Relaxed structures from a DFT study of Ni(CH2CHCH2) adsorbed on Si-terminated NiSi2(111)

They can include metastable forms and reference structures, such as a clean host or a free molecule. Learned potentials proposed many of the starting structures, and made any amorphous part.

A slab (C3H5Ni37Si72), relaxed in rev-vdW-DF2 with the first 54 atoms held:
117
Lattice="11.5344 0 0 -5.7672 9.9891 0 0 0 27.5" pbc="T T F"
Si 0 2.22 6
Si 3.845 2.22 6
Si 7.69 2.22 6
Si -1.922 5.55 6
Si 1.922 5.55 6
Si 5.767 5.55 6
Si -3.845 8.879 6
Si 0 8.879 6
Si 3.845 8.879 6
Ni 1.922 1.11 6.785
Ni 5.767 1.11 6.785
Ni 9.612 1.11 6.785
Ni 0 4.44 6.785
Ni 3.845 4.44 6.785
Ni 7.69 4.44 6.785
Ni -1.922 7.769 6.785
Ni 1.922 7.769 6.785
Ni 5.767 7.769 6.785
Si 0 0 7.57
Si 3.845 0 7.57
Si 7.69 0 7.57
Si -1.922 3.33 7.57
Si 1.922 3.33 7.57
Si 5.767 3.33 7.57
Si -3.845 6.659 7.57
Si 0 6.659 7.57
Si 3.845 6.659 7.57
Si 1.922 1.11 9.139
Si 5.767 1.11 9.139
Si 9.612 1.11 9.139
Si 0 4.44 9.139
Si 3.845 4.44 9.139
Si 7.69 4.44 9.139
Si -1.922 7.769 9.139
Si 1.922 7.769 9.139
Si 5.767 7.769 9.139
Ni 0 0 9.924
Ni 3.845 0 9.924
Ni 7.69 0 9.924
Ni -1.922 3.33 9.924
Ni 1.922 3.33 9.924
Ni 5.767 3.33 9.924
Ni -3.845 6.659 9.924
Ni 0 6.659 9.924
Ni 3.845 6.659 9.924
Si 0 2.22 10.709
Si 3.845 2.22 10.709
Si 7.69 2.22 10.709
Si -1.922 5.55 10.709
Si 1.922 5.55 10.709
Si 5.767 5.55 10.709
Si -3.845 8.879 10.709
Si 0 8.879 10.709
Si 3.845 8.879 10.709
Si -1.892 3.299 12.266
Si 1.955 3.31 12.275
Si 5.792 3.304 12.277
Si -3.824 6.643 12.266
Si 0.038 6.644 12.271
Si 3.875 6.643 12.279
Si -5.727 9.971 12.274
Si -1.887 9.972 12.274
Si 1.962 9.964 12.279
Ni -1.892 5.527 13.01
Ni 0.032 2.201 13.069
Ni 3.873 2.197 13.066
Ni 7.727 2.192 13.062
Ni 1.952 5.529 13.068
Ni 5.798 5.53 13.061
Ni -3.802 8.854 13.069
Ni 0.037 8.856 13.066
Ni 3.898 8.862 13.077
Si 7.72 4.411 13.836
Si 1.965 7.749 13.843
Si 1.957 1.088 13.857
Si 5.8 1.087 13.855
Si 9.652 1.09 13.88
Si 0.037 4.419 13.852
Si 3.877 4.416 13.853
Si -1.877 7.745 13.855
Si 5.817 7.744 13.881
Si -1.892 5.511 15.298
Si 7.747 2.171 15.447
Si 5.803 5.524 15.444
Si 0.049 2.205 15.455
Si 3.888 2.182 15.455
Si 1.962 5.529 15.473
Si -3.771 8.841 15.455
Si 0.062 8.839 15.469
Si 3.927 8.856 15.458
Ni 0.024 4.43 16.146
Ni 7.718 4.393 16.125
Ni 2.014 7.759 16.121
Ni 1.972 1.077 16.161
Ni 5.815 1.075 16.159
Ni 9.675 1.08 16.207
Ni 3.885 4.405 16.157
Ni -1.853 7.71 16.151
Ni 5.84 7.738 16.207
Si 1.949 3.309 16.906
Si 5.801 3.292 16.874
Si -3.817 6.625 16.921
Si 3.897 6.629 16.911
Si -1.872 9.937 16.912
Si -5.701 9.961 16.896
Si 1.973 9.951 16.905
Si 9.645 3.255 16.955
Si 0.125 6.664 17.026
Ni -1.944 5.452 17.574
C 0.27 6.698 18.948
C -0.784 5.706 19.344
H 1.281 6.404 19.268
H 0.057 7.721 19.299
H -0.443 4.69 19.558
C -2.11 6.034 19.593
H -2.414 7.082 19.648
H -2.781 5.308 20.054

A slab (C3H5Ni37Si72), relaxed in rev-vdW-DF2 with the first 54 atoms held:
117
Lattice="11.5344 0 0 -5.7672 9.9891 0 0 0 27.5" pbc="T T F"
Si 0 2.22 6
Si 3.845 2.22 6
Si 7.69 2.22 6
Si -1.922 5.55 6
Si 1.922 5.55 6
Si 5.767 5.55 6
Si -3.845 8.879 6
Si 0 8.879 6
Si 3.845 8.879 6
Ni 1.922 1.11 6.785
Ni 5.767 1.11 6.785
Ni 9.612 1.11 6.785
Ni 0 4.44 6.785
Ni 3.845 4.44 6.785
Ni 7.69 4.44 6.785
Ni -1.922 7.769 6.785
Ni 1.922 7.769 6.785
Ni 5.767 7.769 6.785
Si 0 0 7.57
Si 3.845 0 7.57
Si 7.69 0 7.57
Si -1.922 3.33 7.57
Si 1.922 3.33 7.57
Si 5.767 3.33 7.57
Si -3.845 6.659 7.57
Si 0 6.659 7.57
Si 3.845 6.659 7.57
Si 1.922 1.11 9.139
Si 5.767 1.11 9.139
Si 9.612 1.11 9.139
Si 0 4.44 9.139
Si 3.845 4.44 9.139
Si 7.69 4.44 9.139
Si -1.922 7.769 9.139
Si 1.922 7.769 9.139
Si 5.767 7.769 9.139
Ni 0 0 9.924
Ni 3.845 0 9.924
Ni 7.69 0 9.924
Ni -1.922 3.33 9.924
Ni 1.922 3.33 9.924
Ni 5.767 3.33 9.924
Ni -3.845 6.659 9.924
Ni 0 6.659 9.924
Ni 3.845 6.659 9.924
Si 0 2.22 10.709
Si 3.845 2.22 10.709
Si 7.69 2.22 10.709
Si -1.922 5.55 10.709
Si 1.922 5.55 10.709
Si 5.767 5.55 10.709
Si -3.845 8.879 10.709
Si 0 8.879 10.709
Si 3.845 8.879 10.709
Si -1.89 3.313 12.284
Si 1.953 3.314 12.274
Si 5.805 3.312 12.273
Si -3.804 6.643 12.273
Si 0.024 6.643 12.272
Si 3.876 6.648 12.281
Si -5.735 9.976 12.28
Si -1.888 9.965 12.26
Si 1.955 9.977 12.28
Ni 3.882 2.18 13.031
Ni 1.94 5.539 13.05
Ni 5.818 5.536 13.049
Ni 0.041 2.207 13.067
Ni 7.72 2.207 13.072
Ni -1.888 5.53 13.083
Ni -3.804 8.863 13.057
Ni 0.032 8.861 13.059
Ni 3.878 8.864 13.068
Si 3.881 4.419 13.76
Si 1.956 7.753 13.848
Si 5.808 7.752 13.84
Si 1.963 1.092 13.856
Si 5.802 1.09 13.856
Si 9.65 1.098 13.864
Si 0.037 4.42 13.883
Si 7.724 4.42 13.882
Si -1.885 7.754 13.863
Si 3.91 2.215 15.411
Si 1.951 5.534 15.449
Si 5.848 5.53 15.447
Si -3.785 8.866 15.436
Si 0.057 8.862 15.442
Si 0.06 2.195 15.464
Si 7.734 2.198 15.473
Si -1.87 5.525 15.476
Si 3.9 8.858 15.475
Ni 3.899 4.455 15.98
Ni 1.967 7.752 16.141
Ni 5.84 7.76 16.125
Ni 1.989 1.105 16.166
Ni 5.816 1.097 16.166
Ni 9.668 1.09 16.166
Ni 0.058 4.403 16.202
Ni 7.737 4.406 16.201
Ni -1.864 7.754 16.171
Si -1.871 3.303 16.899
Si -3.801 6.647 16.908
Si 0.066 6.64 16.914
Si 3.91 6.615 16.91
Si -5.703 9.966 16.897
Si -1.87 9.984 16.861
Si 1.967 9.963 16.901
Si 2.053 3.34 16.953
Si 5.733 3.341 16.992
Ni 3.844 3.776 18.319
C 3.976 6.56 18.859
H 5.044 6.538 19.131
H 3.55 7.53 19.178
C 3.234 5.405 19.436
H 2.14 5.458 19.375
C 3.818 4.41 20.227
H 4.858 4.504 20.553
H 3.185 3.739 20.814
